Relaxed point defects in InSe (R3m)

Each is one defect in a periodic cell, named by the atoms that it adds and removes. Nearby atoms may have rearranged, and its site needn't be the most stable one. Unless it was free, the lattice is the bulk crystal's, which may come from another functional.

One interstitial Se atom (In24Se25, charge -3, atomic moments summing to 0.5 μB), relaxed in r2SCAN+rVV10:
49
Lattice="-8.0374 2.3202 -8.4164 -2.0094 -8.1207 -8.4164 -10.0468 1.1601 8.4164" pbc="T T T"
In -10.254 -5.5 -14.26
Se -8.159 -4.602 -12.858
Se -12.158 -4.728 -12.399
Se -6.223 -3.488 -10.108
Se -8.073 -0.276 -9.949
Se -3.787 -7.177 -9.765
Se -10.227 -3.474 -9.716
Se -14.121 -3.446 -9.627
In -6.07 -1.43 -8.579
In -8.012 -4.483 -8.546
In -10.055 -1.153 -8.462
In -16.177 -4.639 -8.433
In -12.131 -4.639 -8.371
Se -5.153 -4.548 -7.137
In -6.194 -1.12 -5.774
In -16.18 -4.588 -5.666
In -8.087 -4.457 -5.724
In -10.073 -1.066 -5.661
In -12.129 -4.574 -5.598
In -14.118 -1.109 -5.58
In -4.331 -4.579 -4.741
Se -4.142 0.017 -4.462
Se -8.098 0.173 -4.478
Se -8.036 -6.801 -4.424
Se -10.16 -3.376 -4.357
Se -12.095 0.061 -4.377
Se -14.159 -3.459 -4.339
Se -2.015 -3.399 -4.309
Se -16.071 0.093 -4.283
Se -6.424 -3.171 -4.039
Se -9.97 -5.709 -1.394
Se -12.08 -2.339 -1.263
Se -4.064 -2.255 -1.196
Se -8.005 -2.218 -1.211
Se -14.092 1.142 -1.24
Se -10.057 1.155 -1.197
Se -5.992 1.196 -1.184
In -17.813 3.082 -0.124
In -10.022 -3.423 -0.011
In -12.089 -0.078 -0.014
In -3.836 0.168 0.026
In -6.045 -3.438 0.058
In -8.009 0.066 0.076
In -12.902 -4.327 0.592
In -10.062 -3.412 2.777
In -12.128 0.038 2.758
In -8.038 0.063 2.836
In -3.968 0.126 2.806
Se -10.104 1.199 4.048

In in place of one Se atom (In25Se23, charge +1), relaxed in r2SCAN+rVV10:
48
Lattice="-8.0374 2.3202 -8.4164 -2.0094 -8.1207 -8.4164 -10.0468 1.1601 8.4164" pbc="T T T"
In -9.98 -5.734 -14.112
Se -12.015 -4.647 -12.776
Se -8.029 -4.69 -12.701
Se -10.019 -3.477 -9.678
Se -13.984 -3.421 -9.724
Se -5.957 -3.414 -9.685
Se -4.212 -6.95 -9.641
Se -8.098 -0.027 -9.601
In -12.055 -4.664 -8.475
In -7.974 -4.616 -8.458
In -16.168 -4.204 -8.415
In -14.006 -1.144 -8.394
In -10.064 -1.234 -8.318
In -12.138 -4.649 -5.707
In -7.991 -4.637 -5.664
In -16.043 -4.649 -5.626
In -4.038 -4.633 -5.61
In -14.074 -1.186 -5.589
In -6.015 -1.179 -5.623
In -18.049 -1.186 -5.506
In -10.063 -1.16 -5.508
In -12.08 2.299 -5.47
Se -8.022 0.051 -4.403
Se -8.165 -6.903 -4.277
Se -10.074 -3.633 -4.324
Se -14.035 -3.496 -4.297
Se -6.043 -3.482 -4.313
Se -2.02 -3.484 -4.34
Se -16.039 0.02 -4.273
Se -4.015 -0.021 -4.348
Se -12.084 -0.037 -4.246
In -10.399 -5.785 -2.314
Se -7.975 -2.309 -1.27
Se -10.059 1.138 -1.314
Se -6.038 1.161 -1.254
Se -3.957 -2.278 -1.164
Se -14.123 1.396 -1.199
Se -11.849 -2.549 -1.13
In -12.116 -6.884 -0.14
In -12.083 -0.025 -0.101
In -14.034 -3.478 0.025
In -8.055 -0.001 -0.024
In -16.044 0.063 0.017
In -9.691 -3.779 0.13
In -4.115 0.01 0.142
In -12.17 -0.078 2.698
In -8.043 -0.064 2.748
Se -10.102 1.115 3.942

In in place of one Se atom (In25Se23, charge -1), relaxed in r2SCAN+rVV10:
48
Lattice="-8.0374 2.3202 -8.4164 -2.0094 -8.1207 -8.4164 -10.0468 1.1601 8.4164" pbc="T T T"
In -10.124 -5.869 -14.022
Se -8.099 -4.674 -12.675
Se -12.088 -4.652 -12.63
Se -14.203 -3.462 -9.663
Se -10.036 -3.471 -9.661
Se -5.863 -3.518 -9.665
Se -8.026 -0.149 -9.728
Se -3.907 -7.076 -9.497
In -12.148 -4.628 -8.564
In -7.959 -4.617 -8.479
In -16.61 -4.234 -8.432
In -14.005 -1.175 -8.398
In -10.013 -1.137 -8.395
In -3.924 -4.736 -8.304
In -12.135 -4.614 -5.805
In -16.15 -4.623 -5.669
In -7.973 -4.644 -5.699
In -18.059 -1.203 -5.552
In -14.047 -1.189 -5.601
In -6.041 -1.174 -5.623
In -10.006 -1.033 -5.629
In -4.014 -4.685 -5.53
In -12.06 2.322 -5.507
Se -10.062 -3.478 -4.548
Se -14.047 -3.528 -4.355
Se -4.029 -0.011 -4.365
Se -8.091 -6.907 -4.311
Se -6.04 -3.489 -4.326
Se -2.006 -3.461 -4.321
Se -16.02 0.001 -4.291
Se -12.054 -0.028 -4.286
Se -8.005 -0.065 -4.243
In -11.02 -5.285 -2.288
Se -10.045 1.117 -1.278
Se -3.979 -2.296 -1.231
Se -7.919 -2.234 -1.243
Se -5.956 1.159 -1.247
Se -14.122 1.343 -1.2
Se -11.851 -2.5 -1.049
In -12.111 0.012 -0.056
In -16.028 -0.018 -0.005
In -7.994 0.044 0.014
In -17.685 3.324 0.018
In -9.627 -3.759 0.083
In -3.988 -0.016 0.112
In -12.149 -0.055 2.725
In -7.991 -0.047 2.784
Se -10.076 1.164 3.909

In in place of one Se atom (In25Se23, charge -3), loosely relaxed in r2SCAN+rVV10:
48
Lattice="-8.0374 2.3202 -8.4164 -2.0094 -8.1207 -8.4164 -10.0468 1.1601 8.4164" pbc="T T T"
In -10.07 -5.845 -14.182
Se -12.048 -4.646 -12.751
Se -8.056 -4.625 -12.845
Se -4.026 -6.995 -9.656
Se -8.046 -0.069 -9.712
Se -14.058 -3.472 -9.6
Se -10.068 -3.48 -9.598
Se -6.018 -3.5 -9.617
In -16.416 -4.472 -8.519
In -12.1 -4.628 -8.355
In -8.038 -4.633 -8.396
In -10.031 -1.087 -8.414
In -14.103 -1.182 -8.335
In -16.038 -4.634 -5.709
In -3.982 -4.657 -5.62
In -12.101 -4.612 -5.582
In -8.022 -4.645 -5.625
In -10.003 -1.063 -5.649
In -6.044 -1.139 -5.611
In -14.062 -1.169 -5.548
Se -8.004 -6.974 -4.354
Se -6.024 -3.492 -4.365
Se -10.026 -3.43 -4.39
Se -2.062 -3.482 -4.256
Se -16.054 -0.002 -4.272
Se -12.024 0.025 -4.339
Se -8.021 -0.005 -4.282
Se -4.063 -0.002 -4.3
Se -14.055 -3.467 -4.249
In -10.02 -5.761 -2.232
Se -12.092 -2.3 -1.284
Se -4.074 -2.343 -1.232
Se -14.025 1.13 -1.174
Se -10.076 1.154 -1.155
Se -6.071 1.182 -1.227
Se -8.039 -2.287 -1.145
In -11.678 -6.819 -0.172
In -10.09 -3.848 -0.109
In -14.009 -3.527 -0.002
In -16.077 0.023 0.008
In -4.001 0.005 -0.016
In -12.088 -0.082 0.077
In -8.04 -0.003 0.074
In -10.075 -3.405 2.706
In -12.123 -0.03 2.847
In -8.044 -0.038 2.847
In -3.962 -0.005 2.757
Se -10.079 1.164 4.087

In in place of one Se atom (In25Se23, charge +2, atomic moments summing to 0.6 μB), relaxed in r2SCAN+rVV10:
48
Lattice="-8.0374 2.3202 -8.4164 -2.0094 -8.1207 -8.4164 -10.0468 1.1601 8.4164" pbc="T T T"
In -9.906 -5.705 -16.571
In -9.996 -5.767 -13.756
Se -12.093 -4.608 -12.674
Se -7.996 -4.627 -12.516
Se -14.244 -3.495 -9.687
Se -10.051 -3.422 -9.716
Se -5.981 -3.445 -9.693
Se -3.883 -6.978 -9.573
Se -7.96 0.175 -9.589
In -12.117 -4.631 -8.571
In -8.026 -4.638 -8.512
In -4.022 -4.633 -8.357
In -14.085 -1.177 -8.419
In -6.019 -1.155 -8.367
In -10.021 -1.098 -8.443
In -16.186 -4.588 -8.223
In -12.137 -4.602 -5.804
In -7.981 -4.611 -5.74
In -4.038 -4.622 -5.569
In -14.062 -1.16 -5.622
In -6.025 -1.184 -5.577
In -10.04 -1.053 -5.639
In -12.006 2.302 -5.594
In -16.082 -4.636 -5.413
In -18.069 -1.191 -5.423
Se -10.076 -3.503 -4.514
Se -8.105 -6.933 -4.433
Se -13.997 -3.47 -4.315
Se -6.071 -3.501 -4.305
Se -2.021 -3.455 -4.297
Se -16.034 0.041 -4.309
Se -12.065 -0.002 -4.321
Se -8.029 -0.043 -4.266
Se -4.007 -0.048 -4.287
In -10.219 -5.726 -2.628
Se -8.153 -2.48 -1.26
Se -4.037 -2.314 -1.26
Se -10.055 1.136 -1.346
Se -5.994 1.122 -1.292
Se -11.968 -2.452 -1.175
Se -14.116 1.257 -1.216
In -8.051 -0.075 -0.116
In -12.045 -0.011 -0.06
In -3.98 -0.006 0.018
In -10.033 -3.719 0.183
In -12.149 -0.057 2.736
In -8.024 -0.076 2.657
Se -10.041 1.169 3.877

In in place of one Se atom (In25Se23, charge -2, atomic moments summing to 0.6 μB), loosely relaxed in r2SCAN+rVV10:
48
Lattice="-8.0374 2.3202 -8.4164 -2.0094 -8.1207 -8.4164 -10.0468 1.1601 8.4164" pbc="T T T"
In -10.1 -5.857 -14.164
Se -8.096 -4.671 -12.764
Se -12.06 -4.654 -12.716
Se -8.04 -0.13 -9.743
Se -4.003 -7.035 -9.616
Se -14.115 -3.467 -9.616
Se -10.072 -3.479 -9.605
Se -5.959 -3.516 -9.647
In -19.736 -4.642 -8.582
In -12.127 -4.635 -8.404
In -8.01 -4.624 -8.424
In -16.456 -4.367 -8.44
In -14.049 -1.168 -8.357
In -10.036 -1.097 -8.414
In -16.075 -4.625 -5.652
In -10.02 -1.021 -5.651
In -4.012 -4.679 -5.601
In -12.125 -4.601 -5.631
In -8.024 -4.615 -5.646
In -18.09 -1.176 -5.617
In -14.054 -1.163 -5.565
In -6.048 -1.152 -5.621
In -12.05 2.331 -5.579
Se -10.054 -3.408 -4.444
Se -8.076 -6.92 -4.309
Se -14.061 -3.464 -4.262
Se -6.029 -3.488 -4.349
Se -2.04 -3.482 -4.319
Se -16.056 0.005 -4.292
Se -12.044 0.018 -4.3
Se -8.018 -0.013 -4.284
Se -4.043 -0.019 -4.337
In -10.18 -5.668 -2.275
Se -11.962 -2.419 -1.187
Se -4.041 -2.317 -1.249
Se -7.98 -2.247 -1.173
Se -14.079 1.221 -1.191
Se -10.064 1.15 -1.212
Se -6.026 1.175 -1.227
In -9.848 -3.802 -0.005
In -13.992 -3.562 0.027
In -12.1 -0.06 -0.015
In -16.067 -0.009 -0.001
In -3.995 -0.007 0.047
In -8.028 0.04 0.06
In -12.132 -0.04 2.761
In -8.057 -0.019 2.831
Se -10.113 1.163 4.031

Se in place of one In atom (In23Se25, charge -1), loosely relaxed in r2SCAN+rVV10:
48
Lattice="-8.0374 2.3202 -8.4164 -2.0094 -8.1207 -8.4164 -10.0468 1.1601 8.4164" pbc="T T T"
In -10.18 -5.75 -14.085
Se -8.082 -4.646 -12.918
Se -12.116 -4.611 -12.714
Se -7.902 -0.354 -9.827
Se -10.045 -3.559 -9.662
Se -13.985 -3.481 -9.669
Se -5.953 -3.558 -9.647
Se -4.023 -6.833 -9.417
In -16.144 -4.585 -8.541
In -9.954 -1.156 -8.475
In -12.03 -4.665 -8.367
In -8.009 -4.623 -8.372
In -3.966 -4.498 -8.224
Se -8.682 1.945 -8.228
In -16.076 -4.64 -5.757
In -14.045 -1.164 -5.657
In -10.051 -1.169 -5.707
In -12.059 -4.654 -5.59
In -8.041 -4.62 -5.572
In -5.997 -1.142 -5.629
In -4.025 -4.564 -5.473
Se -14.106 -3.491 -4.383
Se -16.057 -0.024 -4.377
Se -12.034 -0.011 -4.377
Se -8.05 0.031 -4.436
Se -4.004 0.053 -4.36
Se -8.05 -6.939 -4.287
Se -1.944 -3.455 -4.312
Se -10.067 -3.44 -4.347
Se -6.064 -3.418 -4.266
Se -9.921 -5.716 -1.449
Se -3.964 -2.273 -1.263
Se -14.015 1.131 -1.261
Se -12.057 -2.302 -1.225
Se -7.991 -2.248 -1.246
Se -10.027 1.153 -1.244
Se -6.061 1.195 -1.25
In -10.003 -3.568 -0.09
In -5.986 -3.47 -0.03
In -16.012 -0.044 0.008
In -12.018 0.008 0.036
In -8.025 0.027 0.061
In -4.075 0.016 0.053
In -10.036 -3.445 2.697
In -12.036 0.022 2.819
In -8.041 0.02 2.848
In -4.065 0.014 2.821
Se -10.054 1.166 4.138

Se in place of one In atom (In23Se25, charge -3), relaxed in r2SCAN+rVV10:
48
Lattice="-8.0374 2.3202 -8.4164 -2.0094 -8.1207 -8.4164 -10.0468 1.1601 8.4164" pbc="T T T"
In -10.027 -5.584 -13.638
Se -12.208 -4.586 -12.566
Se -7.88 -4.579 -12.518
Se -4.423 -6.814 -10.181
Se -8.07 0.001 -9.81
Se -10.039 -3.57 -9.665
Se -5.934 -3.514 -9.576
Se -14.002 -3.534 -9.531
In -9.961 -1.138 -8.559
In -16.235 -4.622 -8.488
In -6.176 -1.135 -8.54
In -3.924 -5.059 -8.38
In -12 -4.718 -8.359
In -7.968 -4.661 -8.43
Se -1.982 -7.308 -7.631
In -10.042 -1.127 -5.772
In -6.071 -1.131 -5.769
In -16.151 -4.603 -5.683
In -14.05 -1.091 -5.678
In -12.015 -4.666 -5.6
In -4.091 -4.679 -5.639
In -8.036 -4.607 -5.645
In -17.985 -1.186 -5.588
Se -14.066 -3.45 -4.47
Se -7.953 -6.973 -4.446
Se -2.023 -3.536 -4.394
Se -10.038 -3.4 -4.386
Se -6.066 -3.406 -4.366
Se -12.01 0.017 -4.415
Se -8.059 0.026 -4.414
Se -4.086 0.003 -4.441
Se -16.001 0.022 -4.275
Se -9.568 -5.637 -1.767
Se -4.049 -2.379 -1.309
Se -14.041 1.105 -1.207
Se -10.091 1.083 -1.202
Se -12.06 -2.445 -1.113
Se -8.16 -2.364 -1.137
Se -6.118 1.081 -1.136
In -3.856 0 -0.14
In -6.081 -3.457 -0.027
In -10.228 -3.982 0.092
In -12.084 -0.102 0.076
In -8.102 -0.09 0.096
In -3.911 0.005 2.667
In -12.042 -0.006 2.844
In -8.061 0.012 2.859
Se -10.061 1.172 4.166

Se in place of one In atom (In23Se25, charge -5), loosely relaxed in r2SCAN+rVV10:
48
Lattice="-8.0374 2.3202 -8.4164 -2.0094 -8.1207 -8.4164 -10.0468 1.1601 8.4164" pbc="T T T"
Se -9.743 -4.967 -15.206
Se -12.386 -4.71 -12.476
Se -7.899 -4.538 -12.365
Se -4.197 -6.809 -10.037
Se -8.114 -0.03 -9.73
Se -10.141 -3.19 -9.58
Se -14.148 -3.435 -9.481
Se -6.043 -3.389 -9.529
In -12.017 -4.557 -8.437
In -8.199 -4.517 -8.421
In -4.074 -4.788 -8.343
In -6.131 -1.069 -8.295
In -16.184 -4.619 -8.217
In -10.157 -0.628 -8.045
In -9.904 1.691 -6.006
In -12.09 -4.72 -5.663
In -4.05 -5.047 -5.588
In -8.052 -4.819 -5.646
In -18.063 -1.352 -5.523
In -6.287 -1.129 -5.536
In -14.036 -1.05 -5.544
In -16.283 -4.583 -5.439
In -10.165 -1.55 -5.416
Se -7.881 -7.171 -4.651
Se -2.088 -3.582 -4.462
Se -14.056 -3.483 -4.451
Se -6.067 -3.527 -4.464
Se -4.154 -0.059 -4.364
Se -12.026 -0.075 -4.306
Se -8.274 -0.076 -4.294
Se -16.102 0.057 -4.318
Se -10.092 -3.858 -4.195
Se -9.741 -5.694 -1.496
Se -8.05 -2.282 -1.275
Se -10.149 1.207 -1.255
Se -6.207 1.31 -1.291
Se -14.139 1.205 -1.164
Se -12.055 -2.378 -1.111
Se -4.131 -2.113 -1.114
In -12.071 -6.742 -0.788
In -12.103 0.006 0.024
In -8.095 0.047 -0.014
In -9.975 -3.544 0.103
In -6.059 -3.36 0.102
In -4.065 0.32 0.449
In -12.208 -0.087 2.786
In -8.021 0.005 2.769
Se -10.163 1.06 4.001

Se in place of one In atom (In23Se25, charge -2, atomic moments summing to 0.6 μB), relaxed in r2SCAN+rVV10:
48
Lattice="-8.0374 2.3202 -8.4164 -2.0094 -8.1207 -8.4164 -10.0468 1.1601 8.4164" pbc="T T T"
In -10.158 -5.78 -13.734
Se -8.022 -4.593 -12.747
Se -12.18 -4.562 -12.584
Se -7.975 -0.359 -10.095
Se -3.976 -6.921 -9.769
Se -14.035 -3.478 -9.638
Se -10.071 -3.51 -9.632
Se -5.962 -3.502 -9.592
In -16.193 -4.566 -8.487
In -9.853 -1.018 -8.488
In -3.973 -4.734 -8.398
In -12.046 -4.642 -8.375
In -8.029 -4.618 -8.403
Se -8.581 1.894 -7.752
In -16.107 -4.606 -5.697
In -14.027 -1.151 -5.659
In -9.98 -1.139 -5.711
In -6.069 -1.102 -5.689
In -4.032 -4.669 -5.625
In -12.062 -4.643 -5.601
In -8.055 -4.631 -5.609
Se -14.091 -3.47 -4.373
Se -2.017 -3.487 -4.385
Se -10.064 -3.441 -4.365
Se -6.027 -3.431 -4.395
Se -16.042 -0.014 -4.388
Se -12.004 0.022 -4.428
Se -4.047 0.038 -4.39
Se -8.027 -6.952 -4.333
Se -8.038 -0.07 -4.233
Se -9.965 -5.736 -1.43
Se -12.052 -2.303 -1.221
Se -8.005 -2.28 -1.227
Se -3.963 -2.282 -1.235
Se -10.046 1.149 -1.215
Se -14.045 1.168 -1.23
Se -6.019 1.183 -1.236
In -10.026 -3.593 -0.069
In -16.176 0.085 -0.071
In -5.981 -3.462 -0.015
In -12.063 0 0.041
In -8 0.023 0.036
In -3.878 0.067 -0.018
In -10.041 -3.466 2.727
In -12.061 0.018 2.814
In -8.023 0.017 2.816
In -3.991 0.056 2.758
Se -10.047 1.159 4.095

Se in place of one In atom (In23Se25, charge -4, atomic moments summing to 0.6 μB), loosely relaxed in r2SCAN+rVV10:
48
Lattice="-8.0374 2.3202 -8.4164 -2.0094 -8.1207 -8.4164 -10.0468 1.1601 8.4164" pbc="T T T"
Se -9.752 -5.052 -15.19
Se -12.378 -4.553 -12.366
Se -7.922 -4.532 -12.37
Se -4.273 -6.84 -9.947
Se -10.12 -3.401 -9.674
Se -8.146 -0.079 -9.74
Se -14.164 -3.449 -9.505
Se -6.016 -3.408 -9.546
In -12.074 -4.625 -8.426
In -8.112 -4.576 -8.401
In -4.075 -4.784 -8.286
In -16.228 -4.598 -8.252
In -10.15 -1.085 -8.264
In -6.117 -1.08 -8.333
In -9.986 1.858 -5.853
In -8.049 -4.75 -5.624
In -12.093 -4.675 -5.647
In -6.267 -1.049 -5.574
In -4.108 -4.894 -5.511
In -16.296 -4.548 -5.462
In -10.147 -1.361 -5.489
In -18.083 -1.337 -5.518
In -14.045 -1.034 -5.548
Se -7.839 -7.117 -4.68
Se -14.071 -3.46 -4.445
Se -2.072 -3.516 -4.449
Se -6.108 -3.419 -4.42
Se -4.139 -0.016 -4.379
Se -10.088 -3.687 -4.281
Se -12.037 -0.034 -4.307
Se -8.257 0.019 -4.324
Se -16.104 0.064 -4.321
Se -9.821 -5.695 -1.535
Se -8.06 -2.292 -1.259
Se -10.127 1.168 -1.271
Se -4.073 -2.253 -1.158
Se -14.137 1.218 -1.187
Se -6.059 1.182 -1.152
Se -12.088 -2.393 -1.102
In -12.114 -6.788 -0.769
In -12.112 0.003 0.014
In -8.099 0.019 0.027
In -10.006 -3.565 0.098
In -6.075 -3.396 0.096
In -3.948 0.06 0.413
In -12.171 -0.024 2.785
In -8.001 0.033 2.802
Se -10.133 1.118 4.029
